Relaxed point defects in CaSc2O4 (Cmcm)

Each is one defect in a periodic cell, named by the atoms that it adds and removes. Nearby atoms may have rearranged, and its site needn't be the most stable one. Unless it was free, the lattice is the bulk crystal's, which may come from another functional.

One interstitial Sc atom (Ca14O56Sc29, charge +3), loosely relaxed in r2SCAN:
99
Lattice="0 -10.2774 0 0 0 10.3628 -10.8903 -5.1387 0" pbc="T T T"
O -9.321 -10.261 0.005
O -6.233 -10.262 0.009
Sc -9.512 -6.485 0.472
Sc -6.043 -6.484 0.47
Sc -10.882 -11.659 0.733
Sc -4.67 -11.663 0.733
Sc -7.778 -11.62 0.71
Sc -3.049 -6.519 0.758
Sc -1.619 -1.379 0.76
O -9.331 -13.003 1.125
O -6.227 -13.005 1.126
O -10.887 -7.857 1.115
O -7.777 -7.87 1.105
O -4.672 -7.858 1.114
O -1.542 -7.882 1.138
O -3.122 -2.746 1.138
O -7.778 -10.814 2.587
O -4.629 -10.822 2.587
O -1.541 -10.779 2.588
Ca -9.413 -9.224 2.589
Ca -6.143 -9.226 2.585
Ca -3.099 -9.119 2.588
Ca -0.023 -9.081 2.589
Sc -7.779 -6.644 2.584
O -0.036 -5.682 2.588
O -9.373 -5.62 2.588
O -6.185 -5.621 2.589
O -3.125 -5.643 2.587
Ca -1.571 -3.981 2.588
Ca -4.642 -3.944 2.588
Ca -7.779 -3.72 2.589
O -1.543 -7.882 4.037
O -3.122 -2.744 4.038
O -9.331 -13.001 4.052
O -6.227 -13.002 4.051
O -10.886 -7.857 4.061
O -7.779 -7.865 4.067
O -4.671 -7.858 4.059
Sc -10.883 -11.659 4.444
Sc -4.669 -11.662 4.443
Sc -3.049 -6.518 4.417
Sc -1.616 -1.379 4.416
Sc -7.777 -11.617 4.465
Sc -9.51 -6.484 4.702
Sc -6.042 -6.485 4.701
O -9.323 -10.257 5.166
O -6.233 -10.261 5.168
O -3.117 -10.279 5.177
O -0.028 -10.277 5.235
O -7.779 -5.183 5.182
O -4.639 -5.139 5.235
O -1.551 -5.142 5.175
Sc -4.625 -8.94 5.938
Sc -1.559 -8.895 5.947
Sc -3.107 -3.759 5.946
Sc -0.044 -3.803 5.939
Sc -9.325 -14.003 5.955
Sc -7.776 -8.936 5.966
Sc -6.232 -3.727 5.954
O -10.882 -12.68 6.327
O -7.779 -12.667 6.337
O -3.109 -7.544 6.317
O -4.674 -2.404 6.327
O -1.557 -2.406 6.317
O -9.343 -7.566 6.372
O -6.215 -7.564 6.372
Ca -9.347 -11.439 7.77
Ca -6.208 -11.443 7.769
Ca -3.111 -11.45 7.77
O -10.889 -9.783 7.769
O -7.777 -9.79 7.767
O -4.669 -9.784 7.768
O -1.579 -9.761 7.769
Ca -7.779 -6.274 7.769
Ca -4.615 -6.286 7.767
Ca -1.554 -6.311 7.769
O -9.342 -4.638 7.769
O -6.217 -4.639 7.769
O -3.088 -4.624 7.769
Ca -0.052 -1.147 7.768
O -10.882 -12.681 9.212
O -7.779 -12.668 9.201
O -9.343 -7.567 9.165
O -6.214 -7.565 9.164
O -3.11 -7.545 9.22
O -4.674 -2.406 9.211
O -1.555 -2.407 9.222
Sc -9.326 -14.004 9.584
Sc -7.777 -8.937 9.568
Sc -4.625 -8.942 9.598
Sc -1.562 -8.897 9.592
Sc -3.105 -3.759 9.592
Sc -0.042 -3.804 9.599
Sc -6.233 -3.727 9.584
O -0.028 -10.278 10.302
O -4.638 -5.139 10.302
O -3.118 -10.281 10.359
O -7.779 -5.186 10.358
O -1.55 -5.143 10.361

O in place of one Ca atom (Ca13O57Sc28, charge -2), loosely relaxed in r2SCAN:
98
Lattice="0 -10.2774 0 0 0 10.3628 -10.8903 -5.1387 0" pbc="T T T"
Sc -1.484 -1.369 0.596
Sc -7.746 -11.614 0.745
Sc -9.326 -6.48 0.738
Sc -3.114 -6.479 0.749
Sc -10.879 -11.734 0.839
Sc -4.626 -11.626 0.75
Sc -6.226 -6.48 0.752
O -6.198 -12.974 1.132
O -9.254 -12.95 1.096
O -10.883 -7.854 1.106
O -7.747 -7.868 1.114
O -4.666 -7.835 1.132
O -1.613 -7.811 1.09
O -3.133 -2.761 1.079
O -2.042 -1.069 2.536
O -10.884 -10.71 2.586
O -7.755 -10.732 2.586
O -4.66 -10.747 2.583
Ca -9.307 -9.057 2.587
Ca -6.157 -9.08 2.586
Ca -2.856 -9.128 2.607
O -9.175 -5.827 2.581
O -6.233 -5.604 2.584
O -3.116 -5.59 2.585
Ca -7.979 -3.971 2.589
Ca -4.708 -3.946 2.584
Ca -1.573 -3.889 2.578
O -0.938 -10.378 2.843
O -6.202 -12.978 4.037
O -4.664 -7.833 4.035
O -9.257 -12.953 4.084
O -10.882 -7.867 4.053
O -7.753 -7.864 4.054
O -1.609 -7.784 4.09
O -3.146 -2.774 4.086
Sc -10.875 -11.724 4.342
Sc -7.749 -11.616 4.43
Sc -4.632 -11.63 4.416
Sc -9.347 -6.472 4.43
Sc -6.234 -6.479 4.418
Sc -3.115 -6.469 4.429
Sc -1.498 -1.347 4.49
O -9.31 -10.254 5.177
O -3.073 -10.251 5.162
O -6.187 -10.25 5.186
O -7.776 -5.112 5.188
O -4.683 -5.119 5.201
O -1.551 -5.119 5.2
O -10.841 -5.19 5.411
Sc -9.323 -14.024 5.925
Sc -10.871 -8.934 5.915
Sc -7.77 -8.881 5.924
Sc -4.654 -8.872 5.915
Sc -1.53 -8.874 5.911
Sc -3.1 -3.754 5.929
Sc -6.209 -3.732 5.925
O -10.873 -12.661 6.311
O -7.74 -12.647 6.338
O -9.315 -7.553 6.33
O -6.21 -7.517 6.326
O -3.12 -7.518 6.336
O -4.653 -2.371 6.334
O -1.543 -2.401 6.335
Ca -10.86 -6.237 7.743
Ca -9.311 -11.435 7.766
Ca -6.199 -11.411 7.767
Ca -3.1 -11.411 7.761
O -10.875 -9.782 7.766
O -7.761 -9.762 7.765
O -4.65 -9.74 7.764
O -1.575 -9.726 7.764
Ca -7.767 -6.277 7.766
Ca -4.666 -6.279 7.762
Ca -1.548 -6.294 7.76
O -9.277 -4.58 7.78
O -6.212 -4.606 7.768
O -3.106 -4.636 7.766
O -10.874 -12.663 9.23
O -7.745 -12.649 9.202
O -9.314 -7.553 9.198
O -6.211 -7.516 9.204
O -3.12 -7.514 9.198
O -4.651 -2.378 9.198
O -1.547 -2.414 9.183
Sc -9.321 -14.018 9.623
Sc -10.857 -8.948 9.612
Sc -7.766 -8.883 9.603
Sc -4.655 -8.871 9.61
Sc -1.543 -8.866 9.608
Sc -3.108 -3.772 9.602
Sc -6.212 -3.731 9.609
O -10.873 -5.184 10.195
O -6.183 -10.25 10.34
O -3.066 -10.259 10.336
O -7.777 -5.114 10.346
O -4.681 -5.116 10.339
O -1.548 -5.123 10.344
O -9.309 -10.256 10.352

O in place of one Ca atom (Ca13O57Sc28, charge -4), loosely relaxed in r2SCAN:
98
Lattice="0 -10.2774 0 0 0 10.3628 -10.8903 -5.1387 0" pbc="T T T"
Sc -7.716 -11.591 0.708
Sc -4.617 -11.605 0.747
Sc -9.375 -6.518 0.715
Sc -6.273 -6.467 0.747
Sc -3.175 -6.45 0.707
Sc -1.516 -1.38 0.714
O -9.04 -13.011 0.956
O -1.851 -7.871 0.952
O -6.155 -12.952 1.113
O -7.764 -7.87 1.114
O -4.735 -7.812 1.112
Sc 0 -6.974 1.132
O 0 -2.784 1.107
O -3.126 -2.732 1.113
O -10.888 -10.67 2.582
O -7.726 -10.738 2.583
O -4.578 -10.719 2.583
Ca -9.303 -9.081 2.587
Ca -6.126 -9.074 2.581
Ca -2.721 -9.14 2.592
O -0.005 -8.213 2.594
O -9.295 -5.906 2.586
O -6.309 -5.58 2.583
O -3.164 -5.599 2.583
Ca -8.159 -4.001 2.591
Ca -4.761 -3.934 2.581
Ca -1.587 -3.944 2.587
O -1.592 -0.77 2.586
O -6.154 -12.953 4.053
O -7.764 -7.868 4.055
O -4.735 -7.812 4.054
Sc -0.001 -6.956 4.052
O 0 -2.78 4.061
O -3.126 -2.73 4.056
O -9.042 -13.003 4.22
O -1.849 -7.862 4.223
Sc -4.617 -11.606 4.419
Sc -6.273 -6.467 4.419
Sc -7.713 -11.589 4.459
Sc -9.376 -6.515 4.458
Sc -3.177 -6.448 4.46
Sc -1.515 -1.376 4.458
O -3.087 -10.29 5.222
O -9.238 -10.243 5.198
O -6.163 -10.235 5.197
O -7.804 -5.151 5.22
O -4.727 -5.098 5.198
O -1.65 -5.104 5.199
O -0.001 -0.056 5.303
Sc -10.889 -9.051 5.859
Sc -7.792 -8.883 5.931
Sc -4.675 -8.854 5.925
Sc -6.215 -3.717 5.924
Sc -3.098 -3.747 5.932
Sc -9.319 -14.041 5.955
Sc -1.573 -8.901 5.956
O -9.344 -7.583 6.337
O 0 -7.581 6.274
O -6.234 -7.506 6.337
O -4.655 -2.368 6.337
O -1.545 -2.447 6.337
O -7.709 -12.645 6.396
O -3.182 -7.505 6.398
Ca -9.311 -11.433 7.773
Ca -6.194 -11.408 7.765
Ca -3.113 -11.432 7.769
O -7.752 -9.764 7.764
O -1.575 -9.798 7.766
O -4.657 -9.742 7.764
Ca -7.778 -6.293 7.768
Ca -4.697 -6.269 7.765
Ca -1.578 -6.296 7.773
O -9.316 -4.66 7.766
O -0.001 -4.678 7.765
O -6.235 -4.603 7.765
O -3.138 -4.627 7.765
Ca -0.001 -1.217 7.766
O -7.711 -12.647 9.138
O -3.18 -7.507 9.137
O -9.345 -7.584 9.196
O -6.234 -7.507 9.193
O -4.656 -2.37 9.193
O -1.544 -2.448 9.197
O 0 -7.586 9.262
Sc -9.32 -14.045 9.579
Sc -7.793 -8.887 9.601
Sc -4.677 -8.856 9.605
Sc -1.572 -8.905 9.577
Sc -3.097 -3.751 9.601
Sc -6.214 -3.719 9.606
Sc -10.889 -9.055 9.672
O -0.001 -0.06 10.23
O -3.087 -10.295 10.303
O -9.235 -10.249 10.32
O -6.163 -10.237 10.337
O -7.804 -5.156 10.306
O -4.728 -5.099 10.335
O -1.653 -5.11 10.32

O in place of one Ca atom (Ca13O57Sc28, charge -1, atomic moments summing to 0.9 μB), loosely relaxed in r2SCAN:
98
Lattice="0 -10.2774 0 0 0 10.3628 -10.8903 -5.1387 0" pbc="T T T"
O -7.79 -5.12 0.004
Sc -1.521 -1.406 0.499
Sc -7.758 -11.611 0.746
Sc -4.642 -11.626 0.745
Sc -9.35 -6.502 0.692
Sc -3.116 -6.468 0.74
Sc -10.884 -11.746 0.847
Sc -6.235 -6.485 0.755
O -9.26 -12.952 1.099
O -6.205 -12.972 1.138
O -7.772 -7.852 1.127
O -4.662 -7.841 1.139
O -1.625 -7.819 1.091
O -3.093 -2.709 1.094
O -0.012 -2.713 1.09
O -1.752 -0.853 2.529
O -10.886 -10.713 2.586
O -7.748 -10.731 2.587
O -4.576 -10.733 2.577
Ca -9.313 -9.064 2.59
Ca -6.162 -9.096 2.588
Ca -2.926 -9.063 2.587
O -9.353 -5.788 2.591
O -6.287 -5.599 2.585
O -3.126 -5.591 2.584
Ca -7.99 -3.973 2.588
Ca -4.717 -3.954 2.582
Ca -1.565 -3.906 2.574
O -0.701 -10.286 2.923
O -6.201 -12.974 4.029
O -7.766 -7.848 4.047
O -4.656 -7.838 4.025
O -9.257 -12.967 4.087
O -10.887 -7.857 4.061
O -1.615 -7.811 4.086
O -3.098 -2.719 4.058
Sc -10.871 -11.746 4.332
Sc -7.755 -11.618 4.429
Sc -4.631 -11.628 4.411
Sc -6.228 -6.483 4.418
Sc -3.109 -6.466 4.432
Sc -9.345 -6.492 4.491
Sc -1.491 -1.365 4.563
O -9.314 -10.261 5.171
O -3.059 -10.26 5.168
O -6.177 -10.248 5.164
O -7.781 -5.124 5.185
O -4.683 -5.108 5.176
O -1.549 -5.128 5.187
O -10.838 -5.214 5.462
Sc -9.321 -14.027 5.937
Sc -10.868 -8.959 5.913
Sc -7.759 -8.903 5.919
Sc -4.651 -8.872 5.915
Sc -1.528 -8.876 5.93
Sc -3.103 -3.767 5.914
Sc -6.217 -3.733 5.922
O -10.875 -12.665 6.312
O -7.74 -12.65 6.334
O -9.31 -7.57 6.335
O -6.212 -7.522 6.316
O -3.117 -7.52 6.331
O -4.649 -2.379 6.318
O -1.547 -2.419 6.338
Ca -3.112 -11.41 7.749
Ca -10.862 -6.243 7.743
Ca -9.31 -11.443 7.768
Ca -6.206 -11.418 7.768
O -10.873 -9.794 7.761
O -7.761 -9.761 7.767
O -4.663 -9.741 7.759
O -1.584 -9.733 7.773
Ca -7.766 -6.279 7.768
Ca -4.669 -6.285 7.758
Ca -1.554 -6.293 7.76
O -9.274 -4.585 7.791
O -6.212 -4.607 7.768
O -3.116 -4.631 7.758
O -1.556 -2.442 9.135
O -10.882 -12.667 9.231
O -7.755 -12.653 9.21
O -9.32 -7.557 9.199
O -6.219 -7.518 9.215
O -3.124 -7.513 9.2
O -4.656 -2.386 9.206
Sc -9.331 -14.021 9.629
Sc -10.863 -8.97 9.604
Sc -7.766 -8.897 9.61
Sc -4.657 -8.872 9.603
Sc -1.548 -8.868 9.608
Sc -3.123 -3.785 9.595
Sc -6.228 -3.734 9.611
O -0.003 -0.061 10.202
O -3.08 -10.269 10.322
O -1.555 -5.126 10.342
O -9.32 -10.26 10.352
O -6.184 -10.246 10.356
O -4.688 -5.107 10.356

O in place of one Ca atom (Ca13O57Sc28, charge -3, atomic moments summing to 0.9 μB), loosely relaxed in r2SCAN:
98
Lattice="0 -10.2774 0 0 0 10.3628 -10.8903 -5.1387 0" pbc="T T T"
Sc -7.73 -11.603 0.724
Sc -4.629 -11.626 0.746
Sc -9.372 -6.505 0.725
Sc -6.26 -6.487 0.746
Sc -3.159 -6.463 0.723
Sc -1.519 -1.366 0.726
O -9.11 -13.001 1.033
Sc -10.889 -11.965 1.02
O -1.778 -7.861 1.033
O -6.176 -12.976 1.122
O -7.766 -7.873 1.115
O -4.713 -7.836 1.121
O 0 -2.761 1.113
O -3.125 -2.735 1.115
O -1.619 -11 2.585
O -10.889 -10.656 2.583
O -7.744 -10.741 2.585
O -4.624 -10.746 2.584
Ca -2.875 -9.153 2.586
Ca -9.307 -9.064 2.586
Ca -6.157 -9.082 2.584
O 0 -8.181 2.588
O -9.271 -5.862 2.585
O -6.265 -5.608 2.584
O -3.147 -5.603 2.584
Ca -8.013 -4.016 2.586
Ca -4.732 -3.943 2.585
Ca -1.584 -3.925 2.586
O -6.176 -12.976 4.047
O -4.714 -7.835 4.048
O -9.111 -12.998 4.136
O -7.766 -7.872 4.055
O -1.779 -7.858 4.137
O 0 -2.76 4.058
O -3.125 -2.734 4.055
Sc 0 -6.822 4.151
Sc -7.729 -11.602 4.446
Sc -4.63 -11.626 4.423
Sc -9.373 -6.504 4.445
Sc -6.261 -6.487 4.423
Sc -3.16 -6.461 4.446
Sc -1.519 -1.365 4.445
O -9.272 -10.264 5.184
O -6.179 -10.254 5.196
O -3.094 -10.282 5.204
O -7.797 -5.143 5.203
O -4.712 -5.116 5.196
O -1.617 -5.124 5.184
O -0.001 -0.05 5.303
Sc -9.322 -14.041 5.933
Sc -7.798 -8.896 5.928
Sc -4.675 -8.875 5.923
Sc -1.57 -8.902 5.933
Sc 0.001 -3.878 5.874
Sc -3.093 -3.758 5.928
Sc -6.215 -3.736 5.922
O -9.34 -7.578 6.334
O 0 -7.567 6.266
O -6.232 -7.521 6.334
O -4.658 -2.382 6.334
O -1.55 -2.441 6.334
O -7.733 -12.661 6.366
O -3.158 -7.522 6.366
Ca -9.317 -11.443 7.768
Ca -6.204 -11.422 7.765
Ca -3.109 -11.436 7.767
O -7.762 -9.775 7.766
O -4.661 -9.755 7.765
O -1.577 -9.771 7.766
Ca -7.781 -6.297 7.768
Ca -4.687 -6.282 7.766
Ca -1.572 -6.307 7.768
O -0.001 -4.673 7.766
O -9.314 -4.633 7.766
O -6.231 -4.616 7.765
O -3.128 -4.638 7.766
Ca 0 -1.193 7.767
O -7.733 -12.661 9.167
O -9.34 -7.579 9.199
O -6.231 -7.522 9.198
O -3.157 -7.523 9.167
O -4.658 -2.383 9.198
O -1.549 -2.441 9.2
O 0.001 -7.569 9.267
Sc -9.322 -14.044 9.599
Sc -7.797 -8.896 9.605
Sc -4.675 -8.876 9.608
Sc -1.57 -8.904 9.598
Sc -3.094 -3.759 9.604
Sc -6.215 -3.736 9.608
Sc 0.001 -3.878 9.658
O -0.001 -0.051 10.229
O -9.271 -10.266 10.343
O -6.178 -10.255 10.337
O -3.094 -10.285 10.325
O -7.796 -5.146 10.326
O -4.712 -5.117 10.335
O -1.618 -5.127 10.343

O in place of one Ca atom (Ca13O57Sc28, charge +1, atomic moments summing to 0.9 μB), loosely relaxed in r2SCAN:
98
Lattice="0 -10.2774 0 0 0 10.3628 -10.8903 -5.1387 0" pbc="T T T"
O -9.323 -10.269 0
O -3.072 -10.273 0.01
O -6.195 -10.246 0.014
O -7.818 -5.135 0.012
O -4.694 -5.108 0.014
O -1.566 -5.126 0
Sc -9.349 -6.556 0.545
Sc -1.538 -1.416 0.547
Sc -7.761 -11.621 0.738
Sc -3.126 -6.477 0.736
Sc -10.887 -11.769 0.839
Sc -4.649 -11.626 0.756
Sc -6.241 -6.487 0.754
O -9.257 -12.975 1.094
O -6.207 -12.981 1.146
O -7.823 -7.827 1.139
O -4.681 -7.84 1.145
O -1.632 -7.835 1.093
O -3.066 -2.687 1.138
O 0 -2.714 1.105
O -10.889 -15.073 2.592
O -7.743 -10.755 2.587
O -10.889 -10.75 2.586
O -4.531 -10.737 2.586
O -1.158 -10.725 2.585
Ca -9.322 -9.113 2.585
Ca -6.165 -9.115 2.586
Ca -2.966 -9.035 2.587
O -9.73 -5.586 2.584
O -6.357 -5.599 2.586
O -3.147 -5.616 2.587
Ca -4.725 -3.974 2.586
Ca -1.567 -3.974 2.586
Ca -7.924 -3.896 2.588
O -6.206 -12.98 4.028
O -7.821 -7.828 4.034
O -4.68 -7.84 4.028
O -3.067 -2.686 4.034
O -9.257 -12.975 4.081
O -10.889 -7.851 4.065
O -1.63 -7.835 4.081
Sc -10.887 -11.767 4.333
Sc -7.76 -11.621 4.435
Sc -4.649 -11.625 4.417
Sc -6.241 -6.486 4.418
Sc -3.124 -6.477 4.437
Sc -9.348 -6.556 4.624
Sc -1.538 -1.416 4.623
O -9.322 -10.269 5.172
O -3.071 -10.273 5.161
O -6.196 -10.246 5.161
O -7.817 -5.135 5.16
O -4.693 -5.107 5.159
O -1.565 -5.126 5.172
O -10.888 -5.218 5.346
Sc -9.332 -14.02 5.93
Sc -10.888 -9.007 5.92
Sc -7.759 -8.928 5.932
Sc -4.661 -8.882 5.92
Sc -1.554 -8.881 5.931
Sc -3.132 -3.787 5.932
Sc -6.226 -3.739 5.92
O -10.888 -12.679 6.311
O -7.755 -12.661 6.335
O -6.232 -7.531 6.308
O -3.131 -7.523 6.336
O -4.655 -2.39 6.308
O -9.333 -7.579 6.361
O -1.554 -2.441 6.361
Ca -9.32 -11.45 7.769
Ca -6.208 -11.43 7.768
Ca -3.128 -11.424 7.768
O -10.889 -9.802 7.767
O -7.768 -9.77 7.768
O -4.668 -9.748 7.768
O -1.591 -9.749 7.768
Ca -10.888 -6.256 7.768
Ca -7.76 -6.287 7.767
Ca -4.682 -6.288 7.77
Ca -1.564 -6.31 7.769
O -9.296 -4.611 7.768
O -6.222 -4.609 7.768
O -3.12 -4.631 7.768
O -10.889 -12.679 9.226
O -7.755 -12.663 9.203
O -9.332 -7.58 9.173
O -6.234 -7.531 9.228
O -3.131 -7.524 9.2
O -4.655 -2.39 9.227
O -1.555 -2.441 9.173
Sc -9.333 -14.019 9.607
Sc -10.888 -9.008 9.614
Sc -7.758 -8.93 9.605
Sc -4.662 -8.882 9.616
Sc -1.552 -8.881 9.606
Sc -3.133 -3.788 9.604
Sc -6.226 -3.739 9.616
O -10.888 -5.219 10.19

O in place of one Sc atom (Ca14O57Sc27, charge +1), loosely relaxed in r2SCAN:
98
Lattice="0 -10.2774 0 0 0 10.3628 -10.8903 -5.1387 0" pbc="T T T"
O -10.886 -15.384 0.029
O -6.213 -10.23 0.011
O -4.699 -5.09 0.03
O -7.823 -5.054 0.064
Sc -4.683 -11.639 0.748
Sc -7.774 -11.482 0.701
Sc -9.327 -6.466 0.727
Sc -2.995 -6.491 0.743
Sc -1.566 -1.369 0.718
Sc -6.182 -6.469 0.754
O -10.887 -7.886 1.148
O -7.766 -7.812 1.141
O -4.674 -7.846 1.142
O -6.277 -12.962 1.151
O -1.773 -8.105 1.165
O -3.131 -2.709 1.151
O -9.465 -12.823 1.288
O -10.661 -11.946 1.361
O -10.662 -11.066 2.439
Ca -9.282 -9.056 2.503
Ca -1.558 -3.965 2.508
O -7.786 -10.753 2.594
O -4.7 -10.792 2.597
O -1.575 -10.828 2.591
Ca -6.21 -9.084 2.573
Ca -0.08 -9.128 2.582
O -9.35 -5.61 2.592
O -6.215 -5.624 2.61
O -3.052 -5.645 2.6
Ca -7.764 -3.975 2.632
Ca -4.652 -3.978 2.568
Ca -3.153 -9.155 2.667
O -6.227 -13.012 4.042
O -10.88 -7.911 4.002
O -7.778 -7.861 4.016
O -4.666 -7.86 4.046
O -1.531 -7.863 4.045
O -3.106 -2.75 4.021
O -9.336 -13.017 4.056
Sc -4.663 -11.659 4.431
Sc -7.77 -11.639 4.432
Sc -9.346 -6.512 4.415
Sc -6.22 -6.5 4.439
Sc -3.105 -6.504 4.439
Sc -1.55 -1.396 4.425
Sc -10.879 -11.721 4.579
O -1.515 -5.153 5.139
O -9.351 -10.294 5.158
O -6.223 -10.283 5.189
O -3.112 -10.275 5.162
O -7.781 -5.137 5.187
O -4.661 -5.143 5.191
O -0.004 -0.006 5.161
Sc -9.315 -14.07 5.937
Sc -10.885 -8.915 5.927
Sc -7.781 -8.904 5.905
Sc -4.672 -8.902 5.938
Sc -6.216 -3.756 5.942
Sc -3.108 -3.766 5.921
Sc -1.574 -8.951 5.956
O -10.883 -12.7 6.341
O -7.783 -12.682 6.335
O -3.101 -7.55 6.328
O -9.336 -7.549 6.304
O -6.228 -7.539 6.319
O -4.66 -2.403 6.32
O -1.549 -2.425 6.31
O -7.761 -9.738 7.741
Ca -7.78 -6.29 7.736
Ca -9.329 -11.4 7.842
Ca -6.226 -11.417 7.76
Ca -3.121 -11.449 7.797
O -4.665 -9.752 7.777
O -1.56 -9.814 7.762
Ca -4.674 -6.269 7.77
Ca -1.561 -6.279 7.834
O -9.347 -4.653 7.771
O -6.25 -4.598 7.788
O -3.126 -4.613 7.752
O 0 -4.618 7.787
Ca -0.01 -1.235 7.802
O -0.015 -7.628 9.098
O -9.335 -7.49 9.218
O -6.182 -7.476 9.212
O -3.097 -7.521 9.215
O -4.719 -2.369 9.22
O -1.55 -2.401 9.23
O -7.849 -12.655 9.267
Sc -9.393 -14.031 9.545
Sc -4.656 -8.879 9.628
Sc -1.528 -8.885 9.598
Sc -7.782 -8.815 9.567
Sc -3.127 -3.752 9.607
Sc -6.257 -3.736 9.648
Sc -0.008 -3.906 9.716
O -3.132 -10.3 10.328
O -9.164 -10.12 10.332
O -1.693 -5.032 10.36

O in place of one Sc atom (Ca14O57Sc27, charge -1), loosely relaxed in r2SCAN:
98
Lattice="0 -10.2774 0 0 0 10.3628 -10.8903 -5.1387 0" pbc="T T T"
O -0.001 -10.25 0.017
O -7.819 -5.072 0.034
O -4.707 -5.091 0.014
Sc -4.698 -11.64 0.718
Sc -7.823 -11.517 0.705
Sc -9.324 -6.465 0.706
Sc -6.17 -6.477 0.731
Sc -2.957 -6.55 0.744
Sc -1.579 -1.368 0.701
O -6.269 -12.975 1.137
O -1.807 -8.126 1.148
O -10.888 -7.887 1.134
O -4.688 -7.859 1.133
O -7.763 -7.815 1.124
O -3.13 -2.718 1.139
O -9.31 -12.924 1.259
O -10.694 -12.011 1.606
O -10.638 -10.943 2.522
Ca -6.209 -9.092 2.549
Ca -0.077 -9.082 2.49
Ca -9.274 -9.039 2.493
Ca -4.653 -3.984 2.538
Ca -1.545 -3.982 2.492
O -4.701 -10.801 2.584
O -1.57 -10.829 2.579
O -7.783 -10.743 2.595
Ca -3.148 -9.157 2.632
O -9.355 -5.628 2.581
O -6.213 -5.63 2.597
O -3.052 -5.645 2.594
Ca -7.773 -3.977 2.614
O -6.226 -13.013 4.032
O -10.881 -7.916 3.998
O -7.78 -7.862 4.01
O -4.67 -7.864 4.033
O -1.541 -7.868 4.043
O -3.106 -2.752 4.011
O -9.328 -13.019 4.057
Sc -4.665 -11.661 4.414
Sc -7.776 -11.645 4.422
Sc -9.351 -6.506 4.406
Sc -6.221 -6.504 4.423
Sc -3.101 -6.514 4.425
Sc -1.548 -1.395 4.406
Sc -10.881 -11.729 4.551
O -3.114 -10.276 5.142
O -1.517 -5.156 5.142
O -9.346 -10.3 5.183
O -6.223 -10.283 5.174
O -7.784 -5.14 5.179
O -4.663 -5.145 5.181
O -0.003 -0.024 5.18
Sc -9.325 -14.064 5.942
Sc -10.883 -8.914 5.925
Sc -7.781 -8.903 5.904
Sc -4.671 -8.904 5.927
Sc -1.566 -8.948 5.95
Sc -6.217 -3.758 5.931
Sc -3.106 -3.765 5.915
O -10.887 -12.706 6.331
O -7.777 -12.684 6.328
O -9.334 -7.55 6.3
O -3.106 -7.553 6.314
O -6.229 -7.54 6.306
O -4.66 -2.406 6.311
O -1.551 -2.426 6.303
O -7.763 -9.746 7.731
O -3.124 -4.623 7.74
Ca -9.337 -11.409 7.829
Ca -6.23 -11.421 7.759
Ca -3.123 -11.443 7.818
O -4.675 -9.757 7.757
O -1.57 -9.815 7.753
Ca -7.783 -6.288 7.752
Ca -4.672 -6.28 7.763
Ca -1.557 -6.298 7.833
O -9.339 -4.651 7.771
O -6.244 -4.611 7.768
O -0.006 -4.626 7.777
Ca -0.011 -1.217 7.798
O -0.02 -7.625 9.095
O -7.829 -12.648 9.236
O -9.34 -7.505 9.209
O -6.188 -7.482 9.194
O -3.114 -7.513 9.189
O -4.725 -2.386 9.203
O -1.552 -2.414 9.219
Sc -9.418 -13.985 9.56
Sc -4.65 -8.882 9.618
Sc -1.535 -8.864 9.613
Sc -7.776 -8.831 9.567
Sc -3.135 -3.77 9.606
Sc -6.263 -3.743 9.635
Sc -0.011 -3.917 9.71
O -3.152 -10.341 10.278
O -9.171 -10.132 10.309
O -1.691 -5.037 10.347
O -6.211 -10.234 10.358
